Relaxed structures from a DFT study of Ge in place of Al at the 180° domain wall on (10-10) in wurtzite AlN

They can include metastable forms and reference structures, such as a clean host or a free molecule. Learned potentials proposed many of the starting structures, and made any amorphous part.

The defect with the wall at one place (Al107GeN108, charge +1), relaxed in r2SCAN+rVV10:
216
Lattice="9.9454 0 0 0 9.3111 0 -0.0006 1.5534 24.2525" pbc="T T T"
N 2.709 2.242 0.936
Al 4.629 2.242 0.95
N 7.682 2.242 0.937
Al 9.601 2.242 0.949
N 2.708 5.346 0.936
Al 4.629 5.346 0.949
N 7.682 5.346 0.936
Al 9.601 5.346 0.948
N 2.709 8.449 0.936
Al 4.629 8.449 0.95
N 7.681 8.449 0.937
Al 9.601 8.449 0.949
N 0.24 0.69 1.81
Al 2.127 0.69 1.805
N 5.212 0.69 1.811
Al 7.1 0.69 1.805
N 0.24 3.794 1.81
Al 2.127 3.794 1.804
N 5.212 3.794 1.811
Al 7.1 3.794 1.804
N 0.24 6.897 1.81
Al 2.127 6.897 1.804
N 5.212 6.897 1.811
Al 7.1 6.897 1.804
N 2.719 0.69 3.6
Al 4.615 0.69 3.61
N 7.692 0.69 3.6
Al 9.588 0.69 3.61
N 2.719 3.794 3.6
Al 4.615 3.794 3.61
N 7.692 3.794 3.6
Al 9.588 3.794 3.61
N 2.719 6.897 3.6
Al 4.615 6.897 3.61
N 7.692 6.897 3.6
Al 9.588 6.897 3.61
N 0.233 2.242 4.497
Al 2.129 2.242 4.49
N 5.206 2.242 4.497
Al 7.102 2.242 4.49
N 0.233 5.346 4.497
Al 2.129 5.346 4.49
N 5.206 5.346 4.497
Al 7.102 5.346 4.49
N 0.233 8.449 4.497
Al 2.129 8.449 4.49
N 5.206 8.449 4.497
Al 7.102 8.449 4.49
N 2.726 2.242 6.286
Al 4.614 2.242 6.296
N 7.699 2.242 6.286
Al 9.586 2.242 6.295
N 2.726 5.346 6.286
Al 4.614 5.346 6.296
N 7.699 5.346 6.286
Al 9.586 5.346 6.296
N 2.726 8.449 6.286
Al 4.614 8.449 6.296
N 7.699 8.449 6.286
Al 9.586 8.45 6.296
N 0.223 0.69 7.161
Al 2.143 0.69 7.151
N 5.195 0.69 7.16
Al 7.115 0.69 7.151
N 0.223 3.794 7.161
Al 2.143 3.794 7.151
N 5.195 3.794 7.16
Al 7.115 3.794 7.151
N 0.222 6.898 7.161
Al 2.143 6.898 7.152
N 5.195 6.898 7.161
Al 7.115 6.898 7.151
Al 0.321 0.691 9.034
N 2.241 0.691 9.035
Al 5.294 0.691 9.034
N 7.214 0.691 9.034
Al 0.321 3.794 9.034
N 2.241 3.794 9.035
Al 5.294 3.794 9.034
N 7.214 3.794 9.034
Al 0.321 6.898 9.035
N 2.24 6.898 9.035
Al 5.294 6.898 9.034
N 7.214 6.898 9.034
Al 2.824 2.243 9.889
N 4.712 2.242 9.909
Al 7.796 2.243 9.889
N 9.684 2.242 9.91
Al 2.823 5.346 9.89
N 4.711 5.346 9.909
Al 7.796 5.346 9.89
N 9.684 5.345 9.91
Al 2.823 8.45 9.89
N 4.711 8.45 9.909
Al 7.795 8.45 9.89
N 9.684 8.451 9.91
Al 0.342 2.243 11.692
N 2.235 2.243 11.699
Al 5.312 2.243 11.694
N 7.208 2.243 11.697
Al 0.339 5.347 11.693
N 2.233 5.346 11.699
Al 5.313 5.347 11.694
N 7.208 5.346 11.698
Al 0.339 8.45 11.693
Al 5.313 8.449 11.694
N 2.233 8.45 11.699
N 7.208 8.451 11.698
Al 2.826 3.796 12.578
N 4.723 3.794 12.595
Al 7.793 3.794 12.58
N 9.694 3.79 12.6
Al 2.824 6.898 12.582
N 4.722 6.898 12.594
Al 7.795 6.898 12.582
N 9.694 6.898 12.594
Al 2.826 10.001 12.578
N 4.723 10.002 12.595
Al 7.793 10.002 12.58
N 9.694 10.006 12.6
Al 0.35 3.818 14.368
N 2.238 3.794 14.388
Al 5.314 3.799 14.377
N 7.215 3.794 14.386
Al 0.341 6.899 14.374
N 2.237 6.898 14.387
Al 5.315 6.898 14.376
N 7.213 6.898 14.385
Al 0.35 9.979 14.368
N 2.238 10.003 14.388
Al 5.314 9.998 14.377
N 7.215 10.004 14.386
Al 2.843 2.243 15.247
N 4.727 2.243 15.285
Al 7.768 2.243 15.273
N 9.7 2.243 15.301
N 4.728 5.346 15.281
Al 7.797 5.349 15.274
N 9.698 5.346 15.283
Al 2.834 5.35 15.273
Al 2.834 8.447 15.273
Al 7.797 8.448 15.274
N 4.728 8.45 15.281
N 9.698 8.451 15.283
Ge 0.349 2.243 17.071
N 2.228 2.244 17.07
Al 5.317 2.243 17.071
N 7.215 2.243 17.071
N 2.238 5.345 17.071
N 7.217 5.346 17.072
Al 0.35 5.368 17.058
Al 5.315 5.35 17.068
Al 0.35 8.431 17.058
Al 5.315 8.447 17.069
N 2.238 8.452 17.071
N 7.216 8.451 17.072
Al 2.844 3.819 17.982
N 4.727 3.791 17.965
Al 7.768 3.796 17.97
N 9.7 3.779 17.957
Al 2.833 6.899 17.972
N 4.727 6.898 17.966
Al 7.794 6.899 17.972
N 9.696 6.899 17.968
Al 2.843 9.979 17.982
N 4.728 10.006 17.965
Al 7.768 10.001 17.97
N 9.7 10.019 17.958
Al 0.348 3.794 19.792
N 2.237 3.793 19.755
Al 5.311 3.795 19.771
N 7.213 3.795 19.756
Al 0.342 6.899 19.768
N 2.238 6.899 19.756
Al 5.311 6.899 19.766
N 7.21 6.899 19.757
Al 0.348 10.004 19.793
N 2.237 10.004 19.755
Al 5.311 10.002 19.771
N 7.213 10.003 19.756
N 9.694 5.345 20.645
N 9.694 8.452 20.645
Al 2.834 2.243 20.66
N 4.725 2.243 20.654
Al 7.797 2.243 20.659
N 9.695 2.243 20.652
Al 2.83 5.35 20.659
N 4.723 5.346 20.652
Al 7.796 5.349 20.657
Al 2.83 8.447 20.659
Al 7.796 8.448 20.657
N 4.723 8.451 20.652
N 2.225 2.243 22.44
N 7.199 2.243 22.441
N 2.224 5.346 22.44
N 7.199 5.346 22.441
N 2.224 8.451 22.44
N 7.198 8.451 22.441
Al 0.339 2.243 22.468
Al 5.311 2.243 22.464
Al 0.337 5.347 22.462
Al 5.31 5.347 22.462
Al 0.337 8.45 22.462
Al 5.31 8.45 22.462
Al 2.808 3.795 23.319
N 4.727 3.795 23.316
Al 7.779 3.796 23.319
N 9.699 3.796 23.315
Al 2.807 6.899 23.318
N 4.727 6.899 23.315
Al 7.778 6.899 23.318
N 9.698 6.899 23.312
Al 2.808 10.002 23.319
N 4.727 10.002 23.316
Al 7.779 10.002 23.319
N 9.699 10.002 23.314

The defect with the wall at one place (Al107GeN108, charge +1), relaxed in r2SCAN+rVV10:
216
Lattice="9.9454 0 0 0 9.3111 0 -0.0006 1.5534 24.2525" pbc="T T T"
N 2.726 2.241 0.942
Al 4.646 2.241 0.942
N 7.7 2.241 0.943
Al 9.619 2.241 0.943
N 2.726 5.345 0.942
Al 4.646 5.345 0.942
N 7.7 5.345 0.943
Al 9.619 5.345 0.942
N 2.726 8.448 0.942
Al 4.646 8.449 0.942
N 7.7 8.448 0.943
Al 9.619 8.448 0.942
N 0.256 0.688 1.819
Al 2.145 0.689 1.798
N 5.229 0.689 1.817
Al 7.117 0.689 1.798
N 0.256 3.794 1.818
Al 2.144 3.793 1.798
N 5.229 3.793 1.817
Al 7.117 3.793 1.798
N 0.256 6.897 1.818
Al 2.144 6.897 1.797
N 5.229 6.897 1.817
Al 7.116 6.897 1.797
N 2.732 0.689 3.606
Al 4.628 0.69 3.602
N 7.707 0.689 3.607
Al 9.601 0.69 3.602
N 2.732 3.794 3.606
Al 4.628 3.792 3.602
N 7.707 3.794 3.607
Al 9.601 3.793 3.602
N 2.732 6.897 3.606
Al 4.628 6.897 3.602
N 7.705 6.897 3.607
Al 9.598 6.897 3.6
N 0.246 2.241 4.503
Al 2.145 2.241 4.49
N 5.218 2.241 4.502
Al 7.116 2.241 4.491
N 0.246 5.349 4.508
Al 2.147 5.345 4.488
N 5.217 5.345 4.503
Al 7.114 5.344 4.487
N 0.246 8.444 4.508
Al 2.147 8.448 4.488
N 5.217 8.448 4.503
Al 7.114 8.45 4.487
N 2.727 2.241 6.294
Al 4.625 2.241 6.285
N 7.702 2.241 6.295
Al 9.599 2.242 6.282
N 2.725 5.347 6.294
Al 4.626 5.341 6.285
N 7.702 5.346 6.296
Al 9.59 5.322 6.276
N 2.725 8.448 6.294
N 7.702 8.448 6.296
Al 4.626 8.453 6.285
Al 9.59 8.472 6.276
N 0.241 0.689 7.191
Al 2.143 0.692 7.182
N 5.212 0.689 7.189
Al 7.106 0.693 7.182
N 0.242 3.794 7.191
Al 2.143 3.791 7.182
N 5.212 3.793 7.189
Al 7.106 3.79 7.182
N 0.24 6.897 7.209
Al 2.172 6.897 7.182
N 5.212 6.897 7.193
Al 7.096 6.897 7.156
N 2.723 0.689 8.98
Al 4.625 0.693 8.977
N 7.701 0.688 8.979
Al 9.59 0.71 8.966
N 2.723 3.795 8.98
Al 4.625 3.79 8.977
N 7.701 3.795 8.979
Al 9.59 3.773 8.967
N 2.724 6.897 8.979
Al 4.622 6.897 8.979
N 7.712 6.898 8.979
Ge 9.59 6.897 8.98
N 0.243 2.241 9.877
Al 2.145 2.242 9.881
N 5.213 2.241 9.874
Al 7.107 2.242 9.88
Al 2.172 5.344 9.879
N 5.212 5.349 9.873
Al 7.096 5.322 9.891
N 0.24 5.362 9.866
N 0.239 8.433 9.866
N 5.212 8.445 9.873
Al 2.171 8.451 9.879
Al 7.096 8.473 9.891
N 2.73 2.242 11.666
Al 4.629 2.242 11.675
N 7.702 2.241 11.664
Al 9.598 2.242 11.676
N 2.726 5.346 11.664
Al 4.628 5.345 11.679
N 7.703 5.347 11.663
Al 9.592 5.347 11.701
N 2.726 8.449 11.664
Al 4.628 8.449 11.679
N 7.703 8.447 11.663
Al 9.592 8.448 11.701
N 0.246 3.795 12.553
Al 2.144 3.791 12.566
N 5.217 3.795 12.56
Al 7.109 3.79 12.567
N 0.244 6.897 12.56
Al 2.143 6.897 12.568
N 5.214 6.897 12.562
Al 7.106 6.897 12.569
N 0.246 9.999 12.553
Al 2.144 10.003 12.566
N 5.217 10 12.56
Al 7.109 10.004 12.568
N 2.741 3.794 14.349
N 7.715 3.794 14.348
N 2.74 6.897 14.349
N 7.714 6.897 14.348
N 2.741 10.001 14.349
N 7.715 10.001 14.348
Al 4.629 3.794 14.37
Al 9.602 3.793 14.37
Al 4.628 6.897 14.373
Al 9.601 6.897 14.376
Al 4.629 10.001 14.37
Al 9.602 10.001 14.37
N 0.241 2.242 15.22
Al 2.161 2.242 15.226
N 5.213 2.242 15.224
Al 7.132 2.242 15.226
N 0.24 5.345 15.223
Al 2.16 5.345 15.227
N 5.212 5.345 15.224
Al 7.131 5.345 15.227
N 0.24 8.45 15.223
Al 2.16 8.45 15.227
N 5.212 8.449 15.224
Al 7.131 8.45 15.227
Al 0.339 2.242 17.108
N 2.258 2.242 17.097
Al 5.311 2.242 17.11
N 7.232 2.242 17.097
Al 0.339 5.346 17.11
N 2.259 5.346 17.097
Al 5.311 5.346 17.11
N 7.232 5.346 17.097
Al 0.339 8.45 17.11
N 2.259 8.45 17.097
Al 5.311 8.45 17.11
N 7.232 8.45 17.097
Al 2.84 3.794 17.965
N 4.728 3.794 17.972
Al 7.813 3.794 17.965
N 9.7 3.794 17.971
Al 2.84 6.898 17.965
N 4.728 6.898 17.972
Al 7.813 6.898 17.965
N 9.7 6.898 17.971
Al 2.84 10.002 17.965
N 4.728 10.002 17.972
Al 7.813 10.001 17.965
N 9.7 10.002 17.971
Al 0.352 3.794 19.771
N 2.248 3.794 19.761
Al 5.324 3.794 19.771
N 7.221 3.794 19.761
Al 0.352 6.898 19.771
N 2.248 6.898 19.761
Al 5.324 6.898 19.771
N 7.221 6.898 19.761
Al 0.352 10.002 19.771
N 2.248 10.002 19.761
Al 5.324 10.002 19.771
N 7.221 10.002 19.761
Al 2.838 2.242 20.651
N 4.734 2.242 20.658
Al 7.811 2.242 20.651
N 9.707 2.242 20.658
Al 2.838 5.346 20.651
N 4.734 5.346 20.658
Al 7.811 5.346 20.651
N 9.707 5.346 20.657
Al 2.838 8.45 20.651
N 4.734 8.45 20.658
Al 7.811 8.45 20.651
N 9.707 8.45 20.657
N 2.241 2.243 22.447
N 7.214 2.243 22.447
N 2.241 5.346 22.447
N 7.214 5.346 22.447
N 2.241 8.45 22.447
N 7.214 8.45 22.447
Al 0.353 2.243 22.456
Al 5.326 2.243 22.456
Al 0.353 5.346 22.456
Al 5.326 5.346 22.456
Al 0.353 8.45 22.456
Al 5.326 8.45 22.456
Al 2.824 3.794 23.312
N 4.744 3.794 23.322
Al 7.797 3.794 23.312
N 9.717 3.794 23.322
Al 2.824 6.898 23.311
N 4.745 6.898 23.321
Al 7.797 6.898 23.312
N 9.717 6.898 23.321
Al 2.824 10.002 23.311
N 4.745 10.002 23.321
Al 7.797 10.002 23.312
N 9.717 10.002 23.321

The defect with the wall at one place (Al107GeN108, charge +1), relaxed in r2SCAN+rVV10:
216
Lattice="9.9454 0 0 0 9.3111 0 -0.0006 1.5534 24.2525" pbc="T T T"
N 2.711 2.242 0.939
Al 4.631 2.242 0.943
N 7.684 2.242 0.938
Al 9.604 2.242 0.942
N 2.711 5.346 0.939
Al 4.631 5.346 0.942
N 7.684 5.346 0.938
Al 9.604 5.346 0.942
N 2.711 8.45 0.939
Al 4.631 8.45 0.942
N 7.684 8.45 0.938
Al 9.604 8.45 0.942
N 0.241 0.69 1.813
Al 2.129 0.69 1.798
N 5.214 0.69 1.813
Al 7.102 0.691 1.797
N 0.241 3.794 1.814
Al 2.129 3.794 1.798
N 5.214 3.794 1.813
Al 7.102 3.794 1.798
N 0.242 6.898 1.813
Al 2.129 6.898 1.798
N 5.214 6.898 1.813
Al 7.102 6.898 1.797
N 2.72 0.691 3.602
Al 4.617 0.691 3.603
N 7.693 0.691 3.602
Al 9.589 0.691 3.603
N 2.72 3.794 3.603
Al 4.617 3.794 3.604
N 7.693 3.794 3.602
Al 9.589 3.794 3.604
N 2.72 6.898 3.602
Al 4.617 6.898 3.603
N 7.693 6.898 3.602
Al 9.589 6.898 3.603
N 0.234 2.241 4.5
Al 2.13 2.242 4.484
N 5.206 2.242 4.499
Al 7.102 2.243 4.483
N 0.234 5.347 4.5
Al 2.13 5.346 4.483
N 5.206 5.346 4.499
Al 7.102 5.346 4.483
N 0.234 8.45 4.499
Al 2.131 8.45 4.482
N 5.206 8.45 4.499
Al 7.102 8.45 4.481
N 2.725 2.242 6.289
Al 4.614 2.243 6.29
N 7.699 2.242 6.287
Al 9.585 2.243 6.289
N 2.726 5.347 6.289
Al 4.614 5.346 6.29
N 7.699 5.346 6.287
Al 9.585 5.345 6.289
N 2.727 8.45 6.289
Al 4.616 8.45 6.29
N 7.699 8.45 6.285
Al 9.584 8.45 6.286
Al 2.144 0.69 7.143
Al 7.115 0.691 7.142
Al 2.144 3.794 7.147
Al 7.115 3.795 7.145
Al 2.144 6.899 7.143
Al 7.115 6.898 7.142
N 0.219 0.687 7.167
N 5.195 0.69 7.164
N 0.222 3.794 7.163
N 5.195 3.794 7.162
N 0.219 6.901 7.167
N 5.195 6.898 7.164
Al 0.328 0.713 9.024
N 2.238 0.691 9.037
Al 5.299 0.695 9.031
N 7.223 0.689 9.032
Al 0.322 3.795 9.029
N 2.24 3.795 9.036
Al 5.297 3.795 9.031
N 7.217 3.795 9.033
Al 0.328 6.877 9.024
N 2.238 6.899 9.037
Al 5.299 6.894 9.031
N 7.223 6.9 9.032
Al 2.831 2.246 9.89
N 4.716 2.242 9.908
Al 7.795 2.245 9.89
N 9.685 2.243 9.912
Al 2.831 5.343 9.89
N 4.716 5.347 9.908
Al 7.795 5.344 9.89
N 9.685 5.347 9.912
Al 2.841 8.45 9.862
N 4.716 8.45 9.911
Al 7.769 8.45 9.892
N 9.689 8.45 9.931
N 2.235 2.241 11.695
Al 5.314 2.247 11.697
N 7.213 2.242 11.695
Al 0.35 2.264 11.688
Al 0.35 5.326 11.688
N 2.235 5.349 11.695
Al 5.315 5.343 11.697
N 7.213 5.348 11.695
Ge 0.351 8.45 11.703
N 2.227 8.45 11.695
Al 5.317 8.45 11.7
N 7.212 8.45 11.694
Al 2.829 3.795 12.594
N 4.724 3.795 12.589
Al 7.79 3.795 12.595
N 9.694 3.795 12.593
Al 2.84 6.874 12.605
N 4.725 6.902 12.588
Al 7.764 6.897 12.593
N 9.698 6.915 12.582
Al 2.84 10.026 12.605
N 4.725 9.999 12.588
Al 7.764 10.004 12.593
N 9.697 9.986 12.582
Al 0.343 3.795 14.391
N 2.237 3.795 14.38
Al 5.311 3.795 14.389
N 7.209 3.795 14.381
Al 0.348 6.9 14.416
N 2.236 6.9 14.378
Al 5.312 6.899 14.393
N 7.212 6.899 14.38
Al 0.348 10.001 14.416
N 2.236 10.001 14.378
Al 5.312 10.002 14.393
N 7.212 10.002 14.38
Al 2.827 2.246 15.288
N 4.723 2.242 15.276
Al 7.793 2.246 15.286
N 9.693 2.241 15.269
Al 2.827 5.344 15.288
N 4.723 5.348 15.276
Al 7.793 5.345 15.286
N 9.693 5.349 15.269
Al 2.831 8.451 15.289
N 4.725 8.451 15.277
Al 7.794 8.451 15.288
N 9.695 8.451 15.276
Al 0.336 2.244 17.079
N 2.232 2.243 17.067
Al 5.309 2.243 17.079
N 7.207 2.243 17.068
Al 0.336 5.347 17.079
N 2.232 5.348 17.067
Al 5.309 5.347 17.079
N 7.207 5.347 17.068
Al 0.337 8.451 17.085
N 2.233 8.451 17.067
Al 5.309 8.451 17.081
N 7.207 8.451 17.068
Al 2.822 3.795 17.972
N 4.719 3.795 17.964
Al 7.793 3.795 17.972
N 9.691 3.795 17.961
Al 2.823 6.899 17.973
N 4.719 6.899 17.965
Al 7.794 6.899 17.973
N 9.692 6.898 17.963
Al 2.823 10.003 17.973
N 4.719 10.003 17.965
Al 7.794 10.003 17.973
N 9.692 10.003 17.963
Al 0.332 3.795 19.764
N 2.231 3.795 19.756
Al 5.305 3.795 19.765
N 7.204 3.795 19.757
Al 0.333 6.899 19.766
N 2.231 6.899 19.757
Al 5.305 6.899 19.766
N 7.204 6.899 19.757
Al 0.333 10.003 19.766
N 2.231 10.003 19.757
Al 5.305 10.003 19.766
N 7.204 10.003 19.757
Al 2.823 2.244 20.653
N 4.718 2.244 20.653
Al 7.795 2.244 20.653
N 9.69 2.244 20.652
Al 2.823 5.347 20.653
N 4.718 5.347 20.653
Al 7.795 5.347 20.653
N 9.69 5.347 20.652
Al 2.823 8.451 20.653
N 4.718 8.451 20.654
Al 7.795 8.451 20.653
N 9.691 8.451 20.653
N 2.224 2.244 22.443
N 7.197 2.244 22.443
N 2.224 5.347 22.443
N 7.197 5.347 22.443
N 2.224 8.451 22.443
N 7.197 8.451 22.443
Al 0.336 2.244 22.455
Al 5.309 2.244 22.456
Al 0.337 5.347 22.455
Al 5.309 5.347 22.456
Al 0.337 8.451 22.456
Al 5.309 8.451 22.456
Al 2.808 3.795 23.312
N 4.728 3.796 23.317
Al 7.781 3.796 23.312
N 9.7 3.796 23.317
Al 2.808 6.899 23.312
N 4.728 6.899 23.317
Al 7.781 6.899 23.312
N 9.7 6.899 23.317
Al 2.808 10.003 23.312
N 4.728 10.003 23.317
Al 7.78 10.003 23.312
N 9.7 10.003 23.317

The defect with the wall at one place (Al107GeN108, charge +1), relaxed in r2SCAN+rVV10:
216
Lattice="9.9454 0 0 0 9.3111 0 -0.0006 1.5534 24.2525" pbc="T T T"
N 2.713 2.242 0.939
Al 4.633 2.242 0.942
N 7.686 2.242 0.939
Al 9.606 2.242 0.943
N 2.713 5.346 0.939
Al 4.633 5.346 0.942
N 7.686 5.346 0.939
Al 9.606 5.346 0.943
N 2.713 8.45 0.939
Al 4.633 8.45 0.942
N 7.686 8.45 0.939
Al 9.606 8.449 0.942
N 0.244 0.69 1.813
Al 2.132 0.69 1.798
N 5.217 0.69 1.812
Al 7.104 0.69 1.799
N 0.244 3.794 1.814
Al 2.132 3.794 1.799
N 5.217 3.794 1.812
Al 7.105 3.794 1.799
N 0.244 6.898 1.813
Al 2.132 6.898 1.798
N 5.217 6.898 1.812
Al 7.104 6.898 1.799
N 2.723 0.69 3.602
Al 4.619 0.69 3.602
N 7.696 0.69 3.602
Al 9.591 0.69 3.602
N 2.724 3.794 3.602
Al 4.619 3.794 3.602
N 7.697 3.794 3.603
Al 9.592 3.794 3.604
N 2.723 6.898 3.602
Al 4.619 6.898 3.602
N 7.696 6.898 3.602
Al 9.591 6.898 3.602
N 0.238 2.241 4.501
Al 2.136 2.242 4.488
N 5.21 2.242 4.498
Al 7.109 2.242 4.488
N 0.238 5.347 4.501
Al 2.136 5.346 4.487
N 5.21 5.346 4.498
Al 7.109 5.346 4.488
N 0.237 8.45 4.501
Al 2.136 8.45 4.487
N 5.21 8.45 4.498
Al 7.108 8.45 4.487
N 2.723 2.242 6.291
Al 4.622 2.243 6.284
N 7.697 2.241 6.292
Al 9.595 2.243 6.285
N 2.723 5.346 6.291
Al 4.622 5.345 6.284
N 7.697 5.347 6.292
Al 9.595 5.346 6.285
N 2.723 8.45 6.291
Al 4.622 8.45 6.283
N 7.696 8.45 6.291
Al 9.592 8.45 6.284
N 0.237 0.685 7.197
Al 2.134 0.692 7.167
N 5.208 0.69 7.186
Al 7.102 0.691 7.168
N 0.237 3.794 7.189
Al 2.132 3.794 7.171
N 5.209 3.794 7.186
Al 7.103 3.794 7.171
N 0.237 6.903 7.197
Al 2.134 6.897 7.167
N 5.208 6.898 7.186
Al 7.102 6.898 7.168
N 2.73 0.694 8.973
Al 4.621 0.696 8.974
N 7.699 0.688 8.977
Al 9.577 0.712 8.971
N 2.729 3.794 8.975
Al 4.618 3.794 8.976
N 7.702 3.794 8.975
Al 9.587 3.794 8.975
N 2.73 6.895 8.974
Al 4.621 6.892 8.974
N 7.699 6.901 8.977
Al 9.577 6.877 8.972
Al 2.151 2.246 9.836
N 5.197 2.243 9.85
Al 7.114 2.245 9.836
Al 2.151 5.343 9.835
N 5.197 5.346 9.85
Al 7.114 5.344 9.836
Al 7.101 8.45 9.828
Al 2.188 8.45 9.815
N 0.226 2.242 9.851
N 0.226 5.347 9.851
N 0.234 8.45 9.866
N 5.181 8.45 9.852
N 2.238 2.24 11.722
Al 5.297 2.246 11.722
N 7.221 2.242 11.719
Al 0.329 2.263 11.715
Al 0.328 5.326 11.715
N 2.238 5.349 11.722
Al 5.297 5.343 11.722
N 7.221 5.347 11.719
Ge 0.333 8.45 11.728
N 2.23 8.45 11.727
Al 5.304 8.45 11.724
N 7.221 8.45 11.711
Al 2.828 3.795 12.589
N 4.713 3.795 12.592
Al 7.79 3.795 12.589
N 9.682 3.795 12.598
Al 2.84 6.875 12.602
N 4.715 6.902 12.591
Al 7.764 6.899 12.585
N 9.684 6.914 12.585
Al 2.84 10.025 12.602
N 4.715 9.998 12.591
Al 7.763 10.002 12.585
N 9.684 9.987 12.585
Al 0.342 3.795 14.397
N 2.235 3.795 14.38
Al 5.31 3.795 14.393
N 7.205 3.795 14.381
Al 0.348 6.9 14.422
N 2.233 6.9 14.38
Al 5.312 6.899 14.397
N 7.21 6.899 14.378
Al 0.348 10.001 14.422
N 2.233 10 14.38
Al 5.312 10.002 14.398
N 7.21 10.001 14.378
Al 2.823 2.246 15.287
N 4.72 2.242 15.276
Al 7.788 2.245 15.284
N 9.69 2.241 15.27
Al 2.823 5.343 15.287
N 4.72 5.348 15.276
Al 7.788 5.345 15.284
N 9.69 5.348 15.27
Al 2.827 8.45 15.289
N 4.722 8.45 15.277
Al 7.79 8.45 15.286
N 9.691 8.45 15.276
Al 0.334 2.244 17.08
N 2.23 2.243 17.068
Al 5.307 2.243 17.079
N 7.205 2.243 17.068
Al 0.334 5.346 17.08
N 2.231 5.347 17.068
Al 5.307 5.347 17.079
N 7.205 5.347 17.068
Al 0.335 8.45 17.086
N 2.232 8.45 17.068
Al 5.308 8.45 17.081
N 7.206 8.45 17.068
Al 2.82 3.795 17.972
N 4.718 3.795 17.964
Al 7.791 3.795 17.971
N 9.689 3.795 17.962
Al 2.821 6.898 17.973
N 4.718 6.899 17.965
Al 7.792 6.898 17.972
N 9.69 6.898 17.964
Al 2.821 10.003 17.973
N 4.718 10.002 17.965
Al 7.792 10.003 17.973
N 9.69 10.003 17.964
Al 0.332 3.795 19.765
N 2.231 3.795 19.756
Al 5.305 3.795 19.765
N 7.204 3.795 19.757
Al 0.332 6.898 19.766
N 2.231 6.899 19.757
Al 5.305 6.899 19.766
N 7.204 6.899 19.757
Al 0.332 10.003 19.766
N 2.231 10.003 19.757
Al 5.305 10.003 19.766
N 7.204 10.002 19.757
Al 2.823 2.243 20.653
N 4.718 2.244 20.653
Al 7.795 2.244 20.653
N 9.69 2.244 20.653
Al 2.823 5.347 20.653
N 4.718 5.347 20.653
Al 7.795 5.347 20.653
N 9.69 5.347 20.653
Al 2.823 8.451 20.653
N 4.718 8.451 20.654
Al 7.795 8.451 20.653
N 9.69 8.451 20.653
N 2.225 2.244 22.443
N 7.198 2.244 22.443
N 2.225 5.347 22.443
N 7.198 5.347 22.443
N 2.225 8.451 22.443
N 7.198 8.451 22.443
Al 0.337 2.244 22.456
Al 5.31 2.244 22.456
Al 0.337 5.347 22.456
Al 5.31 5.347 22.456
Al 0.337 8.451 22.456
Al 5.31 8.451 22.456
Al 2.809 3.795 23.312
N 4.729 3.795 23.317
Al 7.781 3.795 23.313
N 9.701 3.795 23.317
Al 2.809 6.899 23.312
N 4.729 6.899 23.317
Al 7.781 6.899 23.313
N 9.701 6.899 23.317
Al 2.809 10.003 23.312
N 4.729 10.003 23.317
Al 7.781 10.003 23.313
N 9.701 10.003 23.317
